Relaxed point defects in Cu2MgSiSe3S (Pmn21)

Each is one defect in a periodic cell, named by the atoms that it adds and removes. Nearby atoms may have rearranged, and its site needn't be the most stable one. Unless it was free, the lattice is the bulk crystal's, which may come from another functional.

Si in place of one Se atom (Cu16Mg8S8Se23Si9, charge -2), relaxed in r2SCAN:
64
Lattice="7.8435 6.7287 -6.3954 7.8435 -6.7287 -6.3954 -7.8435 6.7287 -6.3954" pbc="T T T"
S 7.843 4.698 -16.986
Se 5.752 7.801 -16.858
Cu 5.949 5.512 -16
Si 3.935 8.861 -15.963
S 3.916 2.083 -13.791
S 11.772 2.082 -13.792
S 3.893 8.734 -13.815
Se 1.837 5.636 -13.593
Se 5.992 5.684 -13.591
Se 7.843 2.443 -13.433
Cu 1.973 1.271 -12.874
Cu 13.714 1.268 -12.873
Cu 5.784 1.277 -12.796
Cu 9.902 1.281 -12.797
Mg 3.927 4.321 -12.845
Si 7.841 4.627 -12.765
Cu 2.02 7.939 -12.812
Cu 5.886 8.13 -12.792
Si -0.002 11.301 -12.749
S 7.843 -1.958 -10.617
S -0.001 4.617 -10.647
S 7.843 4.712 -10.596
Se 2.093 1.071 -10.464
Se 5.765 1.09 -10.396
Se 9.919 1.09 -10.397
Se 5.644 7.71 -10.376
Se -2.034 7.834 -10.393
Se 2.034 7.833 -10.396
Se 3.924 -2.415 -10.288
Se 11.759 -2.416 -10.288
Se 3.891 4.314 -10.258
Mg 7.842 2.456 -9.66
Cu 1.892 -1.215 -9.601
Cu 5.958 -1.238 -9.61
Cu 9.727 -1.236 -9.607
Si 3.907 2.134 -9.567
Mg 0.001 2.399 -9.558
Cu 5.945 5.425 -9.561
Cu -1.833 5.505 -9.615
Cu 1.829 5.506 -9.612
Mg 0 9.197 -9.614
Si -3.9 8.874 -9.548
Si 3.897 8.875 -9.549
S 3.953 2.005 -7.42
Se 7.843 -4.321 -7.288
Se 6.003 -1.092 -7.2
Se 1.848 -1.045 -7.192
Se -5.982 5.617 -7.168
Se 5.978 5.616 -7.17
Se -1.848 5.744 -7.22
Se 1.842 5.745 -7.217
Se 7.843 2.402 -7.075
Si 0 2.376 -7.027
Mg 3.914 -2.409 -6.45
Mg -3.803 4.262 -6.492
Mg 3.798 4.261 -6.492
Si 7.841 -2.243 -6.411
Cu 5.824 1.208 -6.415
Cu 1.959 1.406 -6.396
Si -0.002 4.529 -6.422
Mg 0 2.339 -4.368
Se 2.197 0.98 -3.982
Se 3.95 -2.416 -3.862
Cu 1.897 -1.304 -3.164

Si in place of one Cu atom (Cu15Mg8S8Se24Si9, charge +3), loosely relaxed in r2SCAN:
64
Lattice="7.8435 6.7287 -6.3954 7.8435 -6.7287 -6.3954 -7.8435 6.7287 -6.3954" pbc="T T T"
S 7.813 4.701 -16.999
Se 5.733 7.801 -16.82
Cu 5.949 5.51 -16.008
S 11.777 2.059 -13.806
S 3.902 8.759 -13.819
S 3.83 1.995 -13.749
Se 1.873 5.662 -13.623
Se 6.026 5.696 -13.621
Se 7.795 2.41 -13.471
Si 1.985 1.171 -12.875
Cu 5.765 1.233 -12.806
Cu 13.608 1.167 -12.817
Cu 9.876 1.27 -12.829
Mg 3.98 4.403 -12.835
Si 7.844 4.593 -12.788
Cu 2.043 7.975 -12.793
Cu 5.788 8 -12.812
Si 0.077 4.642 -12.713
S 7.851 -2.019 -10.623
S 0.044 4.704 -10.586
S 7.854 4.706 -10.63
Se 2.071 1.078 -10.529
Se 5.786 1.041 -10.422
Se 9.914 1.076 -10.428
Se -2.103 7.789 -10.418
Se 2.066 7.82 -10.401
Se 5.735 7.799 -10.415
Se 3.927 -2.395 -10.282
Se 3.92 4.35 -10.276
Se 11.756 -2.41 -10.236
Cu 1.878 -1.27 -9.661
Mg 7.864 2.452 -9.705
Mg -0.009 9.159 -9.654
Cu 5.969 -1.276 -9.613
Cu 9.719 -1.216 -9.634
Si 11.734 2.148 -9.576
Si 4.033 2.2 -9.607
Mg -0.133 2.479 -9.63
Cu -1.872 5.474 -9.64
Cu 1.895 5.534 -9.582
Cu 5.977 5.499 -9.649
Si 3.908 8.882 -9.565
S 3.929 1.99 -7.477
Se 1.847 -1.088 -7.267
Se 6.052 -1.158 -7.215
Se 5.959 5.631 -7.241
Se -5.999 5.696 -7.239
Se -1.807 5.677 -7.246
Se 1.875 5.676 -7.197
Se 7.886 -4.414 -7.094
Se -0.007 2.428 -7.077
Se 7.87 2.432 -7.096
Cu 2.019 1.226 -6.526
Cu 5.818 1.184 -6.457
Mg 3.882 4.244 -6.456
Mg 3.904 -2.436 -6.44
Mg -3.756 4.231 -6.44
Si 0.034 4.617 -6.384
Si 7.725 4.558 -6.329
Se 2.052 1.065 -4.095
Se 3.923 -2.394 -3.856
Mg -0.031 2.431 -3.43
Cu 1.905 -1.197 -3.283
Si 3.875 2.126 -3.294

Si in place of one Cu atom (Cu15Mg8S8Se24Si9, charge +2, atomic moments summing to 0.7 μB), relaxed in r2SCAN:
64
Lattice="7.8435 6.7287 -6.3954 7.8435 -6.7287 -6.3954 -7.8435 6.7287 -6.3954" pbc="T T T"
S 7.839 4.69 -17.016
Se 5.754 7.797 -16.822
Cu 5.963 5.494 -16.028
S 11.761 2.043 -13.814
S 3.937 2.072 -13.785
S 3.907 8.72 -13.835
Se 1.849 5.659 -13.626
Se 6.032 5.683 -13.635
Se 7.82 2.407 -13.479
Si 1.974 1.139 -12.938
Cu 5.796 1.231 -12.798
Cu 13.605 1.182 -12.819
Cu 9.873 1.256 -12.828
Mg 3.966 4.41 -12.84
Si 7.847 4.585 -12.789
Cu 2.027 7.966 -12.817
Cu 5.797 7.987 -12.82
Si 0.012 4.663 -12.743
S 7.85 -2.009 -10.623
S 0.018 4.709 -10.604
S 7.846 4.696 -10.636
Se 2.076 1.092 -10.444
Se 5.762 1.068 -10.408
Se 9.918 1.081 -10.43
Se -2.101 7.801 -10.404
Se 2.073 7.82 -10.42
Se 5.745 7.803 -10.422
Se 3.934 -2.399 -10.269
Se 11.76 -2.393 -10.264
Se 3.915 4.355 -10.274
Mg 7.855 2.446 -9.692
Mg 0 9.163 -9.662
Cu 1.885 -1.256 -9.644
Cu 5.97 -1.248 -9.615
Cu 9.723 -1.213 -9.632
Si 11.753 2.14 -9.589
Si 3.982 2.2 -9.578
Mg -0.092 2.479 -9.637
Cu -1.874 5.484 -9.623
Cu 1.881 5.533 -9.607
Cu 5.973 5.498 -9.647
Si 3.912 8.876 -9.57
S 3.899 2.045 -7.438
Se -5.952 5.463 -7.274
Se 1.85 -1.085 -7.244
Se 6.007 -1.069 -7.216
Se 6.02 5.636 -7.242
Se -1.827 5.664 -7.227
Se 1.858 5.674 -7.215
Se 7.753 -4.277 -7.122
Se -0.002 2.424 -7.069
Se 7.818 2.368 -7.093
Mg 3.92 -2.441 -6.47
Cu 2.02 1.219 -6.458
Mg 3.914 4.304 -6.47
Cu 5.763 1.232 -6.421
Mg -3.764 4.178 -6.427
Si 7.788 4.512 -6.357
Si 0.024 4.612 -6.381
Se 2.065 1.065 -4.019
Se 3.947 -2.409 -3.889
Mg -0.031 2.453 -3.386
Cu 1.91 -1.252 -3.296
Si 3.9 2.157 -3.242

Si in place of one Mg atom (Cu16Mg7S8Se24Si9, charge +2), relaxed in r2SCAN:
64
Lattice="7.8435 6.7287 -6.3954 7.8435 -6.7287 -6.3954 -7.8435 6.7287 -6.3954" pbc="T T T"
S 7.834 4.657 -17.057
Se 5.946 7.91 -16.799
Cu 6.004 5.51 -16.036
Si 3.935 8.962 -15.952
S 3.886 2.022 -13.844
S 11.778 2.024 -13.84
S 3.925 8.791 -13.821
Se 1.822 5.638 -13.601
Se 6.006 5.651 -13.635
Se 7.832 2.395 -13.476
Cu 1.989 1.225 -12.852
Mg 3.933 4.277 -12.906
Cu 2.026 7.978 -12.852
Cu 5.814 7.961 -12.876
Cu 13.666 1.215 -12.84
Cu 5.776 1.26 -12.844
Cu 9.885 1.26 -12.843
Si 7.835 4.574 -12.777
S 7.834 -2.037 -10.688
S -0.009 4.49 -10.555
S 7.837 4.663 -10.624
Se -2.072 7.792 -10.45
Se 5.76 7.834 -10.479
Se 5.626 1.049 -10.447
Se 10.034 1.05 -10.444
Se 1.885 1.175 -10.41
Se 2.055 7.789 -10.448
Se 3.887 -2.388 -10.268
Se 11.784 -2.39 -10.268
Se 3.908 4.372 -10.308
Mg 7.832 2.373 -9.758
Si -0.002 2.46 -9.686
Cu 5.977 5.539 -9.653
Mg -0.008 9.151 -9.673
Cu 5.958 -1.253 -9.636
Cu 9.711 -1.255 -9.637
Cu 1.822 -1.219 -9.641
Si 3.889 2.239 -9.554
Cu -1.853 5.482 -9.649
Cu 1.837 5.481 -9.648
Si 3.903 8.869 -9.603
S 3.898 2.058 -7.425
Se -0.012 2.415 -7.298
Se -1.868 5.678 -7.25
Se 7.827 -4.376 -7.164
Se 1.821 -1.079 -7.239
Se 6.005 -1.087 -7.206
Se 7.836 2.391 -7.16
Se -6.012 5.656 -7.238
Se 1.854 5.678 -7.249
Se 5.997 5.653 -7.238
Mg 3.897 -2.449 -6.51
Si 7.834 -2.227 -6.477
Cu 2.004 1.233 -6.484
Cu 5.801 1.254 -6.458
Mg -3.945 4.313 -6.456
Mg 3.928 4.308 -6.456
Si 7.838 4.558 -6.423
Si -0.008 4.673 -6.449
Se 2.064 1.104 -4.086
Se 3.921 -2.36 -3.911
Cu 1.855 -1.189 -3.256
Mg -0.008 2.442 -3.336
Si 3.922 2.139 -3.211
